Relaxed surfaces of Ta3Lu2Sn5Ru9Re (I-4m2)

Miller indices refer to the conventional cell with roughly a = 4.5 Å, c = 32.1 Å. A slab's termination, or an adsorbate's site, needn't be the most stable one. Unless it was free, the lattice is the bulk crystal's, which may come from another functional.

A (001) slab (2 Lu, 1 Re, 9 Ru, 5 Sn and 3 Ta atoms), relaxed in r2SCAN with the first 8 atoms held:
20
Lattice="4.5192 0 0 0 4.5192 0 0 0 29.6163" pbc="T T F"
Sn 0 0 12.341
Ta 2.26 2.26 12.335
Ru 2.26 0 13.847
Ru 0 2.26 13.867
Lu 0 0 15.557
Sn 2.26 2.26 15.554
Ru 2.26 0 17.25
Ru 0 2.26 17.253
Ru 2.26 0 7.798
Ru 0 2.26 7.819
Ta 0 0 9.1
Sn 2.26 2.26 9.152
Ru 2.26 0 10.782
Re 0 2.26 10.763
Sn 0 0 18.778
Ta 2.26 2.26 18.787
Ru 2.26 0 20.321
Ru 0 2.26 20.323
Sn 2.26 2.26 22.009
Lu 0 0 22.073

A (001) slab (2 Lu, 1 Re, 9 Ru, 5 Sn and 3 Ta atoms), relaxed in r2SCAN with the first 8 atoms held:
20
Lattice="4.5192 0 0 0 4.5192 0 0 0 29.6107" pbc="T T F"
Sn 0 0 12.366
Lu 2.26 2.26 12.363
Ru 2.26 0 14.074
Ru 0 2.26 14.053
Ta 0 0 15.586
Sn 2.26 2.26 15.58
Ru 2.26 0 17.177
Re 0 2.26 17.177
Ru 2.26 0 7.786
Ru 0 2.26 7.783
Ta 0 0 9.09
Sn 2.26 2.26 9.156
Ru 2.26 0 10.706
Ru 0 2.26 10.704
Sn 0 0 18.781
Ta 2.26 2.26 18.778
Ru 2.26 0 20.301
Ru 0 2.26 20.326
Sn 2.26 2.26 22
Lu 0 0 22.072

A (100) slab (10 Lu, 5 Re, 45 Ru, 25 Sn and 15 Ta atoms), relaxed in r2SCAN:
100
Lattice="4.5192 0 0 0 32.1273 0 0 0 24.2784" pbc="T T F"
Sn 0 9.528 7.266
Sn 0 3.233 7.415
Sn 0 16.06 7.437
Sn 0 22.613 7.385
Sn 0 28.927 7.413
Lu 0 12.78 7.521
Lu 0 19.323 7.538
Ta 0 0.004 7.741
Ru 2.26 1.553 7.686
Ru 2.26 4.889 7.676
Ta 0 6.484 7.746
Re 2.26 8.072 7.75
Ru 2.26 27.268 7.702
Ru 2.26 30.581 7.69
Ru 2.26 10.887 7.789
Ru 2.26 14.62 7.81
Ru 2.26 17.515 7.813
Ru 2.26 21.147 7.8
Ru 2.26 24.13 7.784
Ta 0 25.707 7.771
Lu 2.26 3.21 9.832
Ru 0 11.096 9.836
Sn 2.26 12.807 9.837
Ru 0 20.999 9.849
Lu 2.26 28.931 9.845
Sn 2.26 0.006 9.879
Ru 0 1.521 9.863
Ru 0 4.895 9.869
Sn 2.26 6.39 9.899
Ru 0 7.986 9.878
Ta 2.26 9.602 9.903
Ru 0 14.494 9.855
Ta 2.26 16.051 9.891
Ru 0 17.603 9.859
Sn 2.26 19.304 9.86
Ta 2.26 22.514 9.866
Re 0 24.131 9.881
Sn 2.26 25.736 9.91
Ru 0 27.248 9.865
Ru 0 30.619 9.871
Ta 0 0.008 12.139
Ru 2.26 1.523 12.139
Sn 0 3.214 12.139
Ru 2.26 4.865 12.139
Ta 0 6.43 12.139
Re 2.26 7.989 12.139
Sn 0 9.623 12.139
Ru 2.26 11.127 12.139
Lu 0 12.823 12.139
Ru 2.26 14.506 12.139
Sn 0 16.048 12.139
Ru 2.26 17.594 12.139
Lu 0 19.284 12.139
Ru 2.26 20.994 12.139
Sn 0 22.49 12.139
Ru 2.26 24.14 12.139
Ta 0 25.682 12.139
Ru 2.26 27.244 12.139
Sn 0 28.921 12.139
Ru 2.26 30.613 12.139
Sn 2.26 0.006 14.4
Ru 0 1.521 14.415
Lu 2.26 3.21 14.447
Ru 0 4.895 14.409
Sn 2.26 6.39 14.38
Ru 0 7.986 14.4
Ta 2.26 9.602 14.376
Ru 0 11.096 14.443
Sn 2.26 12.807 14.441
Ru 0 14.494 14.424
Ta 2.26 16.051 14.387
Ru 0 17.603 14.419
Sn 2.26 19.304 14.419
Ru 0 20.999 14.429
Ta 2.26 22.514 14.412
Re 0 24.131 14.397
Sn 2.26 25.736 14.369
Ru 0 27.248 14.414
Lu 2.26 28.931 14.433
Ru 0 30.619 14.408
Ta 0 0.004 16.538
Ta 0 6.484 16.533
Re 2.26 8.072 16.529
Ru 2.26 10.887 16.49
Ru 2.26 14.62 16.468
Ru 2.26 17.515 16.465
Ru 2.26 21.147 16.478
Ru 2.26 24.13 16.495
Ta 0 25.707 16.507
Ru 2.26 1.553 16.592
Ru 2.26 4.889 16.603
Ru 2.26 27.268 16.577
Ru 2.26 30.581 16.589
Lu 0 19.323 16.74
Lu 0 12.78 16.757
Sn 0 16.06 16.842
Sn 0 3.233 16.864
Sn 0 22.613 16.893
Sn 0 28.927 16.865
Sn 0 9.528 17.013

A (1 1 10) slab (10 Lu, 5 Re, 45 Ru, 25 Sn and 15 Ta atoms), relaxed in r2SCAN:
100
Lattice="6.3911 0 0 0 22.6569 0 0 0 24.4571" pbc="T T F"
Sn 3.192 4.658 7.427
Sn 3.183 13.743 7.386
Sn 3.187 18.19 7.448
Sn 3.19 0.044 7.59
Lu -0.001 0.082 7.575
Sn 3.195 9.132 7.602
Lu 6.389 9.199 7.573
Ta 0.004 4.645 7.848
Ru 1.582 6.792 7.793
Ru 4.81 6.786 7.792
Re 4.77 15.941 7.809
Ta 6.365 18.23 7.849
Ru 1.609 20.356 7.801
Ru 4.786 20.363 7.808
Ru 1.714 2.422 7.85
Ru 4.676 2.426 7.851
Ru 1.715 11.538 7.873
Ru 4.658 11.526 7.883
Ta 0.011 13.701 7.861
Ru 1.62 15.932 7.85
Sn 0 2.341 9.929
Ta 3.197 2.369 9.929
Ru 1.597 4.582 9.888
Ru 4.796 4.584 9.888
Sn 6.389 11.417 9.947
Ta 3.193 15.951 9.918
Ru 1.608 18.165 9.896
Ru 4.798 18.166 9.901
Ru 1.587 0.152 9.995
Ru 4.805 0.15 9.992
Sn 0.002 6.948 9.982
Lu 3.196 6.901 9.951
Ru 1.586 9.242 10.004
Ru 4.808 9.231 9.987
Ta 3.204 11.461 9.963
Re 1.6 13.698 9.961
Ru 4.796 13.706 9.962
Sn 0.001 15.967 10.005
Sn 0.003 20.522 9.983
Lu 3.196 20.485 9.976
Sn 3.197 0.121 12.229
Ta 6.39 0.121 12.229
Ru 1.593 2.322 12.151
Ru 4.799 2.322 12.15
Lu 0.001 4.65 12.215
Sn 3.194 4.661 12.221
Ta 0.007 9.205 12.235
Sn 3.201 9.197 12.201
Ru 1.585 11.45 12.229
Re 4.811 11.45 12.229
Ta 0.007 13.695 12.222
Ru 1.606 15.909 12.174
Ru 4.792 15.898 12.173
Lu 0.001 18.249 12.242
Sn 3.194 18.239 12.236
Ru 1.606 6.991 12.283
Ru 4.792 7.001 12.284
Sn 3.201 13.702 12.256
Ru 1.593 20.578 12.306
Ru 4.799 20.577 12.307
Ru 1.587 0.091 14.463
Ru 4.805 0.093 14.465
Sn 0.003 2.377 14.475
Lu 3.196 2.414 14.481
Sn 0.001 6.933 14.452
Ta 3.193 6.949 14.539
Re 1.6 9.202 14.496
Ru 4.796 9.194 14.495
Ta 3.204 11.439 14.494
Sn 6.389 11.483 14.51
Ru 1.586 13.657 14.453
Ru 4.808 13.668 14.47
Sn 0.002 15.952 14.475
Lu 3.196 15.998 14.506
Ta 3.197 20.53 14.528
Sn 0 20.559 14.528
Ru 1.608 4.734 14.561
Ru 4.798 4.734 14.556
Ru 1.597 18.317 14.569
Ru 4.796 18.316 14.569
Ru 4.786 2.536 16.649
Ta 6.365 4.67 16.608
Ru 1.62 6.967 16.607
Re 4.77 6.958 16.648
Ta 0.011 9.199 16.596
Ru 1.715 11.362 16.584
Ru 4.658 11.373 16.574
Ta 0.004 18.254 16.609
Ru 1.714 20.477 16.607
Ru 4.676 20.473 16.607
Ru 1.609 2.544 16.656
Ru 1.582 16.107 16.664
Ru 4.81 16.114 16.665
Lu -0.001 0.161 16.882
Sn 3.19 0.199 16.867
Lu 6.389 13.701 16.884
Sn 3.195 13.767 16.856
Sn 3.187 4.71 17.009
Sn 3.192 18.241 17.03
Sn 3.183 9.156 17.071

A (101) slab (6 Lu, 3 Re, 27 Ru, 15 Sn and 9 Ta atoms), relaxed in r2SCAN with the first 22 atoms held:
60
Lattice="4.5192 0 0 -2.2596 16.2218 0 0 0 28.43" pbc="T T F"
Ru 2.26 10.417 11.86
Lu 0 12.091 12.095
Ru 2.26 13.77 12.331
Sn 0 15.278 12.543
Ru 0 0.566 12.756
Lu 2.26 2.242 12.992
Ru 0 3.936 13.23
Sn 2.26 5.427 13.44
Ru 0 7.009 13.662
Ta 2.26 8.585 13.884
Ru 0 10.082 14.094
Sn 2.26 11.773 14.332
Ru 0 13.453 14.569
Ta 2.26 14.963 14.781
Ru 2.26 0.248 14.993
Sn 0 1.931 15.23
Ru 2.26 3.601 15.465
Ta 0 5.119 15.678
Re 2.26 6.695 15.9
Sn 0 8.276 16.122
Ru 2.26 9.788 16.335
Lu 0 11.461 16.57
Lu 0 12.755 7.68
Sn 0 15.96 7.848
Ru 2.26 14.464 8.088
Lu 2.26 2.917 8.433
Ru 0 1.098 8.451
Sn 2.26 6.189 8.731
Ru 0 4.687 8.945
Ru 0 7.639 9.319
Ta 2.26 9.174 9.536
Ru 0 10.697 9.654
Sn 2.26 12.329 9.779
Ru 0 14.048 10.078
Ta 2.26 15.597 10.315
Ru 2.26 0.902 10.501
Sn 0 2.58 10.725
Ru 2.26 4.255 10.962
Ta 0 5.75 11.174
Re 2.26 7.334 11.419
Sn 0 8.903 11.676
Ru 2.26 13.146 16.816
Sn 0 14.654 17.012
Ru 2.26 16.158 17.245
Lu 2.26 1.608 17.506
Ru 0 3.277 17.7
Sn 2.26 4.768 17.882
Ru 0 6.341 18.126
Ta 2.26 7.988 18.327
Ru 0 9.449 18.618
Sn 2.26 11.127 19.002
Ru 0 12.817 18.958
Ta 2.26 14.369 19.118
Ru 0 15.889 19.396
Sn 0 1.286 19.907
Ru 2.26 2.964 19.882
Ta 0 4.541 20.014
Re 2.26 6.113 20.229
Ru 2.26 8.759 20.613
Sn 0 7.49 20.925

A (118) slab (10 Lu, 5 Re, 45 Ru, 25 Sn and 15 Ta atoms), relaxed in r2SCAN with the first 36 atoms held:
100
Lattice="6.3911 0 0 3.1956 20.5287 0 0 0 27.4467" pbc="T T F"
Ta 3.196 4.611 11.63
Sn 6.391 4.611 11.63
Ru 1.598 2.425 11.933
Ru 4.793 2.423 11.931
Lu 3.196 0.103 12.127
Sn 6.391 0.101 12.125
Ru 4.793 18.298 12.312
Ru 7.989 18.314 12.325
Sn 3.196 16.125 12.625
Ta 6.391 16.12 12.621
Re 4.793 13.88 12.881
Ru 7.989 13.88 12.881
Sn 3.196 11.636 13.136
Ta 6.391 11.641 13.14
Ru 1.598 9.446 13.436
Ru 4.793 9.462 13.449
Sn 3.196 7.131 13.636
Lu 6.391 7.129 13.634
Ru 1.598 4.809 13.83
Ru 4.793 4.807 13.829
Sn 3.196 2.621 14.131
Ta 6.391 2.621 14.131
Ru 1.598 0.433 14.432
Ru 4.793 0.435 14.433
Lu 3.196 18.642 14.628
Sn 6.391 18.64 14.626
Ru 4.793 16.325 14.826
Ru 7.989 16.309 14.813
Ta 3.196 14.13 15.122
Sn 6.391 14.135 15.126
Ru 4.793 11.891 15.381
Re 7.989 11.891 15.381
Sn 6.391 9.646 15.637
Ta 3.196 9.651 15.641
Ru 1.598 7.473 15.95
Ru 4.793 7.457 15.937
Sn 3.197 19.998 7.501
Sn 3.164 15.59 7.799
Ta 6.339 19.86 7.819
Re 4.789 17.822 8.014
Ru 7.972 17.841 8.048
Ta 6.405 15.545 8.29
Sn 3.187 11.063 8.529
Lu 6.382 11.123 8.5
Ru 8.087 13.467 8.547
Ru 4.653 13.447 8.559
Sn 3.191 6.645 8.859
Ru 1.579 8.791 9
Ru 4.81 8.782 9
Ta 6.395 6.654 9.29
Sn 3.197 2.166 9.54
Lu 6.394 2.191 9.456
Ru 1.72 4.5 9.546
Ru 4.668 4.501 9.548
Ru 4.813 20.34 9.79
Ru 7.985 20.343 9.785
Ta 3.182 18.088 10.097
Sn 6.393 18.105 10.198
Re 7.988 15.849 10.372
Ru 4.795 15.863 10.376
Ta 3.201 13.617 10.629
Sn 6.382 13.582 10.631
Ru 4.803 11.424 10.919
Ru 7.975 11.436 10.933
Lu 3.194 9.118 11.133
Sn 6.39 9.161 11.155
Ru 1.594 6.827 11.337
Ru 4.796 6.83 11.336
Lu 3.189 5.14 16.13
Sn 6.396 5.107 16.128
Ru 1.586 2.828 16.353
Ru 4.805 2.829 16.355
Sn 6.389 0.658 16.648
Ta 3.199 0.634 16.66
Ru 4.79 18.961 16.936
Ru 7.989 18.958 16.935
Sn 3.199 16.613 17.116
Lu 6.383 16.652 17.136
Ru 4.758 14.278 17.353
Ru 7.997 14.338 17.352
Ta 6.458 12.168 17.538
Sn 3.127 12.114 17.661
Ru 1.571 9.867 17.76
Ta 6.344 7.6 18.009
Re 4.805 9.965 17.987
Ru 1.616 5.514 18.275
Ru 4.778 5.491 18.259
Sn 3.204 7.718 18.375
Ru 1.708 0.802 18.723
Ru 4.675 0.801 18.725
Sn 3.19 3.192 18.747
Lu 6.39 3.164 18.755
Ta 3.201 19.138 18.969
Ru 4.765 16.968 19.274
Ru 8.012 17 19.264
Sn 6.377 19.143 19.383
Ru 5.002 11.904 19.506
Ru 7.704 12.413 19.636
Lu 3.147 14.601 19.72
Sn 6.376 14.763 19.727
